Relaxed structures from a DFT study of Te on As's site at the As core of the 90° Shockley partial in GaAs (F-43m)

They can include metastable forms and reference structures, such as a clean host or a free molecule. Learned potentials proposed many of the starting structures, and made any amorphous part.

The defect in the dipole's cell (As287Ga288Te, charge -1), relaxed in r2SCAN:
576
Lattice="19.6274 -19.6999 0.0151 21.968 19.6999 -0.0305 0 0 16.0337" pbc="T T T"
Ga 22.726 -15.992 0.009
As 22.626 -13.536 0.009
Ga 18.005 -12.708 0.01
As 10.973 -10.263 0.015
As 17.969 -10.251 0.01
As 24.88 -10.231 0.006
Ga 20.289 -9.435 0.01
As 20.317 -6.98 0.015
As 27.201 -6.984 0.009
Ga 22.633 -6.155 0.013
Ga 29.504 -6.189 0.02
Ga 8.594 -6.114 0.014
Ga 15.7 -6.143 0.004
As 8.504 -3.658 0.016
As 15.825 -3.688 0.002
As 22.739 -3.703 0.02
As 29.543 -3.744 0.012
Ga 3.815 -2.863 0.009
Ga 18.186 -2.874 0.01
Ga 25.05 -2.868 0.009
As 18.517 -0.43 0.01
As 25.287 -0.422 0.04
Ga 1.122 0.418 0.018
Ga 20.837 0.415 0.001
As 28.057 2.818 0.027
As 35.474 2.811 0.016
As 21.131 2.864 0.009
As 14.355 2.998 -0.004
Ga 16.638 3.745 0.007
Ga 23.462 3.7 0.01
Ga 37.78 3.711 -0.012
As 30.571 6.112 0.024
As 16.709 6.179 0.007
As 23.574 6.159 0.006
Ga 32.927 6.943 -0.001
Ga 19.002 6.985 0.002
Ga 25.898 6.984 0.014
As 12.132 9.415 -0.014
As 19.024 9.431 -0.001
As 25.94 9.444 -0.001
Ga 14.431 10.203 0.019
Ga 21.319 10.262 -0.008
Ga 28.265 10.266 0.005
As 14.409 12.638 0.049
As 21.284 12.716 -0.018
As 28.245 12.729 -0.011
Ga 16.694 13.452 -0.015
Ga 23.584 13.544 -0.018
Ga 18.865 16.789 -0.026
As 3.46 -0.412 0.076
Ga 7.91 0.401 0.058
Ga 31.853 -3.043 0.168
Ga 30.393 3.645 0.222
Ga 13.881 0.617 0.276
As 32.376 -0.651 0.627
Ga 11.639 0.611 1.308
As 34.685 -0.619 1.724
Ga 12.176 -6.05 1.944
As 12.238 -3.569 1.855
As 10.965 2.932 1.9
Ga 8.704 7.017 1.949
As 16.997 -16.819 2.01
Ga 19.297 -15.982 2.015
As 19.174 -13.53 2.012
As 26.046 -13.502 1.992
Ga 14.471 -12.746 2.011
Ga 21.48 -12.71 2.012
As 14.462 -10.265 2.007
As 21.441 -10.257 2.012
As 28.306 -10.253 1.993
Ga 30.617 -9.503 2.003
Ga 9.812 -9.39 2.025
Ga 16.799 -9.435 2.016
Ga 23.744 -9.427 2.013
As 30.606 -7.08 2.007
As 16.834 -6.969 2.024
As 23.768 -6.978 2.014
As 9.827 -6.898 2.013
Ga 19.172 -6.157 2.021
Ga 26.075 -6.164 2.01
As 5.029 -3.666 2.022
As 19.289 -3.699 2.033
As 26.157 -3.713 2.01
Ga 35.107 -3.029 1.981
Ga 21.624 -2.865 2.025
Ga 28.465 -2.918 2.015
Ga 14.681 -2.812 1.986
As 28.678 -0.456 1.951
As 21.878 -0.413 2.044
Ga 17.491 0.404 2.044
Ga 24.2 0.43 2.027
Ga 39.314 0.429 1.974
As 4.24 2.875 1.999
As 17.71 2.86 2.012
As 24.589 2.874 2.027
Ga 34.139 3.575 1.993
Ga 20.012 3.691 2.017
Ga 26.954 3.689 2.039
Ga 6.493 3.758 1.962
Ga 13.208 3.82 1.974
As 20.124 6.147 2.008
As 34.095 6.073 1.991
As 13.268 6.238 2.004
As 27.063 6.156 2.021
Ga 15.574 6.978 2.011
Ga 22.43 6.984 2.01
Ga 29.412 6.957 2.045
As 15.583 9.412 2.018
As 22.47 9.443 2
As 29.454 9.441 2.011
Ga 17.873 10.231 2.005
Ga 24.782 10.277 2.002
As 17.841 12.676 1.998
As 24.761 12.736 1.991
Ga 20.122 13.517 1.989
Ga 27.078 13.574 1.996
As 20.022 15.97 1.975
Ga 22.297 16.814 1.975
As 21.99 19.272 1.985
Ga 32.895 -6.309 2.095
Ga 7.348 -2.788 2.062
As 15.201 -0.402 2.068
Ga 4.657 0.427 2.065
As 31.68 2.75 2.124
As 32.861 -3.882 2.191
As 7.038 -0.335 2.204
Ga 30.946 0.37 2.343
As 11.75 -0.361 3.637
Ga 35.723 0.4 3.83
Ga 11.19 -2.749 3.916
As 38.107 -0.432 3.9
Ga 9.856 3.806 3.929
As 9.845 6.237 3.946
As 20.446 -16.822 4.017
Ga 22.736 -15.991 4.022
As 15.676 -13.544 4.01
As 22.621 -13.541 4.016
Ga 18 -12.718 4.013
Ga 24.912 -12.716 4.011
As 10.976 -10.263 4.022
As 17.971 -10.26 4.015
As 24.867 -10.272 4.014
Ga 27.163 -9.472 4.004
Ga 13.3 -9.389 4.004
Ga 20.292 -9.439 4.016
As 20.327 -6.984 4.019
As 27.158 -7.041 4.013
As 13.319 -6.901 3.984
Ga 29.468 -6.329 4.012
Ga 22.642 -6.152 4.018
Ga 15.677 -6.112 4.027
Ga 8.672 -5.999 4.024
As 29.451 -3.918 4.001
As 36.246 -3.771 4.002
As 22.756 -3.699 4.021
As 15.769 -3.647 4.04
As 8.701 -3.492 4.03
Ga 3.792 -2.874 4.015
Ga 18.151 -2.855 4.036
Ga 25.072 -2.874 4.015
As 3.457 -0.419 4.019
As 25.32 -0.42 4.017
Ga 1.143 0.424 3.997
Ga 27.633 0.385 3.954
As 28.124 2.824 4.041
As 35.413 2.847 3.97
As 14.278 2.868 3.963
As 21.132 2.869 4.028
As 7.573 3.001 3.992
Ga 16.575 3.674 4.009
Ga 23.459 3.71 4.027
Ga 37.75 3.697 3.966
As 16.68 6.126 4.011
As 23.583 6.172 4.017
Ga 32.926 6.943 4.004
Ga 12.136 7.019 4.007
Ga 18.978 6.953 4.011
Ga 25.91 7.003 4.018
As 12.129 9.444 4.011
As 19.013 9.405 4.004
As 25.962 9.471 4.006
Ga 14.442 10.187 4.029
Ga 21.308 10.247 4.004
Ga 28.292 10.311 4.007
As 21.277 12.702 3.994
As 28.305 12.793 3.995
Ga 16.692 13.479 4.003
Ga 23.575 13.534 3.993
As 23.467 15.987 3.982
Ga 18.86 16.814 3.964
As 18.48 -0.411 4.107
Ga 14.047 0.394 4.056
Ga 20.814 0.419 4.075
Ga 30.547 3.598 4.123
As 30.584 6.092 4.059
As 14.429 12.613 4.056
Ga 31.669 -3.053 4.188
Ga 8.074 0.613 4.291
As 31.143 -0.645 4.673
Ga 10.309 0.603 5.332
As 28.882 -0.612 5.8
As 34.814 -0.476 5.875
Ga 39.261 0.417 5.921
As 10.937 2.926 5.911
As 16.958 -16.826 6.005
Ga 19.271 -15.995 6.015
As 19.163 -13.539 6.02
As 26.045 -13.499 6.03
Ga 14.505 -12.702 6.013
Ga 21.472 -12.719 6.022
As 21.434 -10.264 6.022
As 28.31 -10.254 6.008
As 14.484 -10.235 6.004
Ga 30.613 -9.478 6.033
Ga 9.812 -9.389 6.024
Ga 16.817 -9.423 6.017
Ga 23.737 -9.436 6.017
As 16.855 -6.964 6.015
As 23.761 -6.988 6.024
As 30.605 -7.05 6.04
As 9.826 -6.899 6.026
Ga 19.19 -6.152 6.023
Ga 26.068 -6.192 6.022
Ga 12.173 -6.052 6.009
As 5.004 -3.694 6.011
As 19.317 -3.698 6.024
As 26.135 -3.746 6.027
As 12.225 -3.566 6.009
Ga 28.441 -3.017 5.997
Ga 21.656 -2.865 6.031
Ga 35.085 -2.943 5.983
Ga 7.309 -2.808 6.013
As 21.975 -0.417 6.046
Ga 24.299 0.432 6.043
As 4.238 2.88 6.014
As 17.682 2.86 6.026
As 24.608 2.882 6.029
Ga 13.227 3.715 5.977
Ga 19.997 3.685 6.024
Ga 26.966 3.695 6.02
Ga 34.226 3.68 6.014
Ga 6.501 3.762 6.021
As 20.116 6.144 6.019
As 34.152 6.148 5.999
As 13.253 6.163 5.997
As 27.068 6.161 6.02
Ga 15.556 6.946 6.015
Ga 8.71 7.009 5.968
Ga 22.424 6.979 6.017
Ga 29.409 6.979 6.033
As 15.581 9.382 6.023
As 22.465 9.436 6.01
As 29.451 9.456 6.013
Ga 17.87 10.215 6.005
Ga 24.777 10.265 6.008
As 17.845 12.661 5.994
As 24.751 12.722 5.997
Ga 20.12 13.526 5.992
Ga 27.065 13.554 5.992
As 20.019 15.984 5.972
Ga 22.297 16.827 5.981
As 21.987 19.287 5.962
Ga 32.905 -6.297 6.064
As 32.875 -3.866 6.113
Ga 14.635 -2.783 6.067
As 6.756 -0.399 6.096
Ga 4.479 0.418 6.055
Ga 17.3 0.416 6.1
As 31.903 2.809 6.106
As 14.91 -0.333 6.213
Ga 32.56 0.409 6.337
As 10.199 -0.386 7.64
Ga 10.814 -2.773 7.915
Ga 35.927 0.37 7.871
Ga 9.87 3.776 7.931
As 20.436 -16.823 8.02
Ga 22.726 -15.991 8.025
As 15.681 -13.533 8.019
As 22.626 -13.535 8.026
Ga 18.003 -12.708 8.026
Ga 24.908 -12.671 8.021
As 10.98 -10.248 8.03
As 17.972 -10.248 8.026
As 24.881 -10.229 8.023
Ga 13.314 -9.413 8.011
Ga 20.294 -9.43 8.028
Ga 27.186 -9.425 8.013
As 20.33 -6.972 8.032
As 27.206 -6.98 8.028
As 13.355 -6.941 7.991
Ga 29.513 -6.192 8.044
Ga 8.594 -6.113 8.031
Ga 15.705 -6.138 8.022
Ga 22.65 -6.146 8.033
As 36.246 -3.8 7.965
As 8.504 -3.657 8.034
As 15.831 -3.683 8.02
As 22.777 -3.688 8.037
As 29.563 -3.739 8.042
Ga 3.814 -2.861 8.027
Ga 18.193 -2.869 8.032
Ga 25.105 -2.862 8.042
As 18.531 -0.425 8.035
As 25.514 -0.419 7.979
As 38.234 -0.438 7.954
Ga 1.118 0.418 8.033
Ga 20.858 0.415 8.035
Ga 27.916 0.402 7.988
As 35.441 2.817 7.999
As 7.628 2.882 8.002
As 21.132 2.867 8.028
As 28.178 2.854 7.995
As 14.351 3 8.016
Ga 30.579 3.625 8.046
Ga 16.633 3.749 8.028
Ga 23.462 3.703 8.028
Ga 37.751 3.706 7.992
As 30.595 6.113 8.023
As 9.838 6.209 7.968
As 16.706 6.182 8.027
As 23.576 6.161 8.023
Ga 12.135 6.986 7.999
Ga 18.998 6.989 8.021
Ga 25.904 6.979 8.023
Ga 32.933 6.964 7.999
As 12.13 9.417 8.011
As 19.022 9.434 8.016
As 25.942 9.441 8.015
Ga 14.437 10.181 8.023
Ga 21.317 10.266 8.011
Ga 28.264 10.272 8.015
As 14.419 12.609 8.041
As 21.283 12.719 8
As 28.244 12.733 8.005
Ga 16.692 13.458 7.988
Ga 23.583 13.548 8.001
As 23.48 16.002 7.988
Ga 18.861 16.796 7.976
As 3.457 -0.411 8.093
Ga 7.91 0.401 8.076
Ga 31.881 -3.032 8.168
Ga 13.874 0.62 8.298
As 32.452 -0.637 8.575
Ga 11.635 0.613 9.329
As 34.717 -0.635 9.736
As 12.239 -3.567 9.871
As 10.963 2.934 9.919
As 16.993 -16.82 10.009
Ga 19.294 -15.982 10.025
As 19.174 -13.53 10.027
As 26.046 -13.5 10.01
Ga 14.481 -12.736 10.025
Ga 21.481 -12.707 10.028
As 14.471 -10.256 10.023
As 21.447 -10.253 10.029
As 28.305 -10.249 10.014
Ga 30.61 -9.489 10.027
Ga 9.816 -9.386 10.039
Ga 16.807 -9.428 10.032
Ga 23.75 -9.419 10.031
As 30.599 -7.063 10.044
As 16.845 -6.961 10.04
As 23.783 -6.968 10.034
As 9.828 -6.895 10.031
Ga 19.185 -6.149 10.038
Ga 26.09 -6.147 10.035
Ga 12.178 -6.048 9.96
As 5.027 -3.666 10.04
As 19.314 -3.69 10.047
As 26.204 -3.693 10.045
Ga 35.129 -3.048 9.984
Ga 21.657 -2.856 10.041
Ga 14.682 -2.809 10.002
As 21.989 -0.41 10.033
Ga 24.365 0.413 10.014
Ga 39.289 0.424 9.975
As 4.239 2.875 10.015
As 17.71 2.865 10.03
As 24.624 2.869 10.019
Ga 34.153 3.596 9.994
Ga 20.013 3.696 10.033
Ga 26.989 3.665 10.022
Ga 6.492 3.76 9.98
Ga 13.205 3.822 9.993
As 27.08 6.141 10.019
As 34.11 6.089 9.993
As 13.266 6.239 10.024
As 20.123 6.152 10.025
Ga 8.703 7.021 9.968
Ga 15.572 6.982 10.031
Ga 22.43 6.986 10.026
Ga 29.418 6.969 10.024
As 15.58 9.415 10.037
As 22.469 9.445 10.018
As 29.456 9.449 10.017
Ga 17.869 10.235 10.019
Ga 24.782 10.276 10.016
As 17.835 12.68 10.007
As 24.76 12.736 10.008
Ga 20.117 13.522 10.004
Ga 27.077 13.574 10.013
As 20.014 15.974 9.984
Ga 22.29 16.816 9.989
As 21.973 19.274 9.994
Ga 32.908 -6.351 10.079
As 32.909 -3.948 10.143
Ga 28.526 -2.896 10.072
Ga 7.346 -2.788 10.08
As 15.2 -0.4 10.083
As 28.857 -0.441 10.053
Ga 4.654 0.428 10.082
Ga 17.49 0.408 10.059
As 31.718 2.797 10.074
As 7.036 -0.335 10.222
Ga 31.19 0.392 10.345
As 11.749 -0.362 11.655
Ga 35.72 0.377 11.849
Ga 11.19 -2.75 11.932
As 38.11 -0.435 11.921
Ga 30.425 3.69 11.938
Ga 9.854 3.808 11.947
As 20.443 -16.821 12.03
Ga 22.734 -15.989 12.037
As 15.681 -13.545 12.024
As 22.623 -13.537 12.033
Ga 18.004 -12.715 12.03
Ga 24.914 -12.708 12.029
As 10.981 -10.26 12.038
As 17.976 -10.257 12.031
As 24.874 -10.261 12.032
Ga 13.305 -9.385 12.018
Ga 20.297 -9.435 12.033
Ga 27.168 -9.45 12.024
As 20.336 -6.979 12.036
As 27.172 -7.016 12.039
As 13.323 -6.897 12
Ga 29.469 -6.246 12.045
Ga 15.681 -6.109 12.041
Ga 22.652 -6.144 12.038
Ga 8.672 -6 12.041
As 36.252 -3.785 12.017
As 22.78 -3.691 12.039
As 8.7 -3.493 12.047
Ga 3.787 -2.874 12.031
Ga 18.158 -2.852 12.043
As 3.449 -0.419 12.033
As 25.421 -0.416 12.046
Ga 1.133 0.423 12.009
As 35.443 2.834 11.958
As 14.279 2.868 11.979
As 21.147 2.867 12.031
As 7.572 3.002 12.009
Ga 16.575 3.679 12.026
Ga 23.481 3.698 12.031
Ga 37.774 3.694 11.976
As 16.679 6.133 12.032
As 9.845 6.238 11.964
As 23.589 6.162 12.023
Ga 32.946 6.947 12.002
Ga 12.135 7.023 12.024
Ga 18.978 6.957 12.027
Ga 25.916 6.993 12.017
As 12.128 9.449 12.029
As 19.01 9.41 12.02
As 25.964 9.462 12.015
Ga 21.305 10.249 12.02
Ga 28.294 10.306 12.02
As 21.272 12.705 12.009
As 28.305 12.789 12.011
Ga 16.69 13.47 12.017
Ga 23.571 13.534 12.008
As 23.46 15.988 11.997
Ga 18.861 16.81 11.981
As 29.518 -3.832 12.074
As 15.775 -3.644 12.052
Ga 31.805 -3.043 12.115
Ga 25.103 -2.86 12.053
As 18.507 -0.409 12.101
Ga 27.79 0.33 12.14
Ga 14.046 0.395 12.07
Ga 20.854 0.415 12.051
As 28.098 2.818 12.054
As 30.582 6.144 12.059
Ga 14.44 10.194 12.051
As 14.422 12.618 12.076
Ga 8.073 0.614 12.308
As 31.406 -0.711 12.443
Ga 10.309 0.604 13.349
As 34.942 -0.516 13.95
Ga 39.263 0.412 13.944
As 10.937 2.927 13.927
As 16.965 -16.829 14.025
Ga 19.277 -15.996 14.033
As 19.165 -13.539 14.038
As 26.046 -13.497 14.046
Ga 14.517 -12.697 14.029
Ga 21.474 -12.716 14.039
As 21.438 -10.26 14.04
As 14.485 -10.232 14.02
As 28.312 -10.249 14.025
Ga 30.612 -9.464 14.047
Ga 9.813 -9.394 14.042
Ga 16.819 -9.422 14.033
Ga 23.741 -9.425 14.034
As 16.853 -6.965 14.03
As 23.77 -6.975 14.044
As 9.826 -6.903 14.043
Ga 19.188 -6.153 14.036
Ga 26.076 -6.153 14.044
Ga 12.173 -6.053 14.025
As 5.002 -3.697 14.027
As 19.311 -3.7 14.034
As 12.226 -3.567 14.024
Ga 35.115 -2.982 14.02
Ga 21.649 -2.868 14.037
Ga 7.308 -2.809 14.029
Ga 28.465 -2.817 14.041
As 21.959 -0.42 14.042
Ga 24.28 0.42 14.033
As 4.236 2.881 14.03
As 17.689 2.859 14.036
As 24.608 2.873 14.042
Ga 13.228 3.715 13.992
Ga 20.007 3.681 14.031
Ga 26.961 3.712 14.048
Ga 34.407 3.71 14.025
Ga 6.499 3.763 14.038
As 20.12 6.141 14.03
As 13.255 6.163 14.011
As 27.055 6.171 14.036
As 34.157 6.155 14.017
Ga 8.71 7.013 13.985
Ga 15.554 6.955 14.036
Ga 22.43 6.973 14.028
As 22.466 9.432 14.022
As 29.451 9.454 14.033
Ga 17.869 10.217 14.025
Ga 24.779 10.26 14.02
As 17.841 12.661 14.015
As 24.751 12.718 14.011
Ga 20.117 13.525 14.011
Ga 27.065 13.55 14.009
As 20.014 15.983 13.994
Ga 22.294 16.826 14
As 21.99 19.286 13.982
As 30.605 -7.037 14.054
Ga 32.904 -6.277 14.093
As 32.883 -3.851 14.137
As 26.182 -3.709 14.06
Ga 14.637 -2.783 14.079
As 6.754 -0.4 14.111
As 28.972 -0.445 14.113
Ga 4.476 0.418 14.069
Ga 17.312 0.414 14.098
Te 31.866 2.759 14.122
Ga 29.392 6.977 14.055
As 15.576 9.395 14.05
As 14.919 -0.333 14.221
Ga 32.638 0.133 14.294
As 10.199 -0.387 15.656
Ga 10.814 -2.774 15.931
Ga 27.622 0.344 15.932
Ga 35.975 0.371 15.938
Ga 9.871 3.776 15.946
As 20.436 -16.824 16.041
As 15.683 -13.532 16.04
Ga 24.907 -12.672 16.037
Ga 13.309 -9.421 16.03
Ga 27.183 -9.427 16.028
As 13.35 -6.948 16.008
As 36.251 -3.811 16.015
As 38.267 -0.443 15.997
As 7.628 2.882 16.017
As 9.84 6.209 15.982
Ga 12.138 6.985 16.012
As 23.481 15.999 16.004
